Relaxed crystal structures

Pr2IrZn (P21/m), relaxed in r2SCAN:
{"group": "P2_1/m", "cell": {"a": 5.94, "b": 4.443, "c": 8.055, "beta": 110.92}, "sites": [["Pr", "2e", 0.1863, 0.25, 0.4189], ["Pr", "2e", 0.7237, 0.25, 0.9379], ["Ir", "2e", 0.1483, 0.25, 0.7834], ["Zn", "2e", 0.6375, 0.25, 0.2854]]}

Y2IrGa (P21/m), relaxed in r2SCAN:
{"group": "P2_1/m", "cell": {"a": 5.825, "b": 4.282, "c": 7.729, "beta": 110.79}, "sites": [["Y", "2e", 0.1813, 0.25, 0.4136], ["Y", "2e", 0.7301, 0.25, 0.938], ["Ir", "2e", 0.149, 0.25, 0.7842], ["Ga", "2e", 0.628, 0.25, 0.2895]]}

Th2NiIr (P21/m), relaxed in r2SCAN:
{"group": "P2_1/m", "cell": {"a": 5.934, "b": 4.243, "c": 7.626, "beta": 109.17}, "sites": [["Th", "2e", 0.2309, 0.25, 0.4356], ["Th", "2e", 0.2309, 0.25, 0.9331], ["Ni", "2e", 0.6845, 0.25, 0.2972], ["Ir", "2e", 0.6857, 0.25, 0.7927]]}

Tb2PtCu (P21/m), relaxed in r2SCAN:
{"group": "P2_1/m", "cell": {"a": 5.515, "b": 4.452, "c": 7.588, "beta": 110.32}, "sites": [["Tb", "2e", 0.2217, 0.25, 0.4343], ["Tb", "2e", 0.2242, 0.25, 0.9272], ["Cu", "2e", 0.6549, 0.25, 0.7905], ["Pt", "2e", 0.6543, 0.25, 0.2866]]}

Tb2IrZn (P21/m), relaxed in r2SCAN:
{"group": "P2_1/m", "cell": {"a": 5.662, "b": 4.358, "c": 7.73, "beta": 111.32}, "sites": [["Tb", "2e", 0.1889, 0.25, 0.4206], ["Tb", "2e", 0.727, 0.25, 0.9384], ["Ir", "2e", 0.1404, 0.25, 0.7838], ["Zn", "2e", 0.6312, 0.25, 0.2861]]}

Y2CuAu (P21/m), relaxed in r2SCAN:
{"group": "P2_1/m", "cell": {"a": 5.715, "b": 4.552, "c": 7.481, "beta": 110.79}, "sites": [["Y", "2e", 0.2274, 0.25, 0.4286], ["Y", "2e", 0.2166, 0.25, 0.9278], ["Cu", "2e", 0.6553, 0.25, 0.7945], ["Au", "2e", 0.6591, 0.25, 0.2881]]}
